Relaxed structures: Ba0.5Sr0.5Sn0.25Ge0.75O3/Ba0.5Pb0.5Sn0.25Ti0.75O3 on Ba0.5Sr0.5Sn0.25Ge0.75O3(001)

Each layer is strained to the substrate's lattice, and an alloy is one ordered cell. In a superlattice, the layers' middles were held while the interfaces relaxed.

Bulk Ba0.5Sr0.5Sn0.25Ge0.75O3, strained in its (001) plane, started from a⁻a⁻c⁻ tilts (Ba0.5Sr0.5Sn0.25Ge0.75O3), relaxed in r2SCAN:
{"group": "Pmmm", "cell": {"a": 5.54, "b": 5.54, "c": 7.835}, "sites": [["Ba", "2s", 0.5, 0, 0.256], ["Ge", "1c", 0, 0, 0.5], ["Ge", "1f", 0.5, 0.5, 0], ["Ge", "1h", 0.5, 0.5, 0.5], ["O", "2q", 0, 0, 0.2617], ["O", "2t", 0.5, 0.5, 0.2562], ["O", "4y", 0.2555, 0.2654, 0], ["O", "4z", 0.2438, 0.2559, 0.5], ["Sn", "1a", 0, 0, 0], ["Sr", "2r", 0, 0.5, 0.2588]]}

Bulk Ba0.5Pb0.5Sn0.25Ti0.75O3, strained in its (001) plane, started from a⁻a⁻c⁻ tilts (Ba0.5Pb0.5Sn0.25Ti0.75O3), relaxed in r2SCAN:
{"group": "P-1", "cell": {"a": 5.54, "b": 5.54, "c": 8.139, "alpha": 90.0, "beta": 90.0, "gamma": 90.0}, "sites": [["Ba", "2i", 0.4998, 0, 0.2529], ["O", "2i", 0.0004, 0.9999, 0.7426], ["O", "2i", 0.2464, 0.2534, 0.4999], ["O", "2i", 0.2487, 0.736, 0.0002], ["O", "2i", 0.2498, 0.75, 0.4999], ["O", "2i", 0.2632, 0.2497, 0.0001], ["O", "2i", 0.4991, 0.5, 0.7462], ["Pb", "2i", 0.0013, 0.5001, 0.7419], ["Sn", "1a", 0, 0, 0], ["Ti", "1b", 0, 0, 0.5], ["Ti", "1e", 0.5, 0.5, 0], ["Ti", "1h", 0.5, 0.5, 0.5]]}

A superlattice of the two layers (12 Ba, 10 Ge, 72 O, 6 Pb, 6 Sn, 6 Sr and 8 Ti atoms), relaxed in r2SCAN:
120
Lattice="5.54 0 0 0 5.54 0 0.0024 -0.0007 47.8479" pbc="T T T"
O 1.415 1.469 0.018
O 4.113 1.458 0.019
Ge 2.771 2.769 0.042
O 1.426 4.08 0.019
O 4.122 4.073 0.019
Sn 0 5.539 0.024
Pb 0.008 2.766 2.013
O 2.765 2.769 2.01
O 0.002 0.004 2.08
Ba 2.772 5.539 2.056
O 1.383 1.388 4.067
O 4.167 1.397 4.064
Ti 2.77 2.769 4.069
O 1.375 4.144 4.065
O 4.158 4.153 4.064
Ti 0 5.539 4.069
Pb 5.533 2.77 5.996
O 5.538 5.538 6.037
Ba 2.769 0 6.077
O 2.777 2.77 6.052
Sn 0.001 0 8.14
O 4.087 1.387 8.141
O 1.382 1.458 8.137
Ti 2.771 2.77 8.14
O 4.159 4.081 8.143
O 1.455 4.152 8.138
O 0.005 0.002 10.235
Pb 0.013 2.768 10.241
O 2.761 2.769 10.206
Ba 2.773 5.539 10.198
Ti 0.001 0 12.21
O 1.383 1.387 12.212
O 4.174 1.402 12.208
Ti 2.771 2.77 12.21
O 1.368 4.138 12.211
O 4.159 4.153 12.207
Ba 2.769 0 14.221
O 2.781 2.77 14.213
Pb 5.529 2.771 14.178
O 5.537 5.537 14.184
Sn 0.002 -0.001 16.276
O 1.416 1.428 16.27
O 4.116 1.416 16.273
Ti 2.771 2.769 16.261
O 1.428 4.123 16.27
O 4.128 4.111 16.274
Ba 2.773 -0.001 18.324
O 0.004 0 18.365
Pb 0.008 2.769 18.41
O 2.766 2.769 18.352
Ti 0.002 -0.001 20.327
O 1.38 1.391 20.33
O 4.165 1.392 20.328
Ti 2.772 2.769 20.322
O 1.379 4.147 20.33
O 4.164 4.148 20.328
O 0.001 0 22.306
Ba 2.771 -0.001 22.331
O 2.778 2.769 22.378
Pb 5.535 2.769 22.373
Ge 2.772 2.77 24.337
Sn 0.003 0 24.355
O 1.424 1.463 24.36
O 4.122 1.463 24.361
O 1.424 4.077 24.36
O 4.123 4.076 24.361
O 0.003 -0.001 26.403
Ba 2.773 -0.001 26.362
Sr 0.002 2.769 26.387
O 2.772 2.769 26.361
Ge 0.002 -0.001 28.268
O 1.352 1.417 28.268
O 4.193 1.417 28.268
Ge 2.772 2.769 28.266
O 1.352 4.122 28.268
O 4.193 4.122 28.268
O 0.002 -0.001 30.132
Ba 2.772 -0.001 30.176
Sr 0.002 2.769 30.156
O 2.772 2.769 30.175
Sn 0.002 -0.001 32.178
O 1.418 1.47 32.178
O 4.126 1.47 32.178
Ge 2.772 2.769 32.178
O 1.418 4.069 32.178
O 4.127 4.069 32.178
O 0.002 -0.001 34.228
Ba 2.772 -0.001 34.184
Sr 0.002 2.769 34.205
O 2.772 2.769 34.185
Ge 0.002 -0.001 36.095
O 1.353 1.417 36.095
O 4.192 1.417 36.095
Ge 2.772 2.769 36.095
O 1.353 4.122 36.095
O 4.192 4.122 36.095
O 0.002 -0.001 37.963
Ba 2.772 -0.001 38.007
Sr 0.002 2.769 37.985
O 2.772 2.769 38.006
Sn 0.003 -0.001 40.017
O 1.423 1.465 40.018
O 4.13 1.473 40.018
Ge 2.773 2.769 40.018
O 1.415 4.065 40.018
O 4.123 4.073 40.018
Sr 0.003 2.769 42.048
O 2.773 2.769 42.031
Ba 2.773 5.539 42.027
O 0.003 5.539 42.071
O 1.354 1.414 43.943
O 4.194 1.416 43.943
Ge 2.773 2.769 43.945
O 1.352 4.121 43.943
O 4.192 4.123 43.943
Ge 0.003 5.539 43.942
Sr 0.003 2.768 45.827
O 0.002 5.539 45.816
Ba 2.773 -0.001 45.854
O 2.772 2.769 45.855
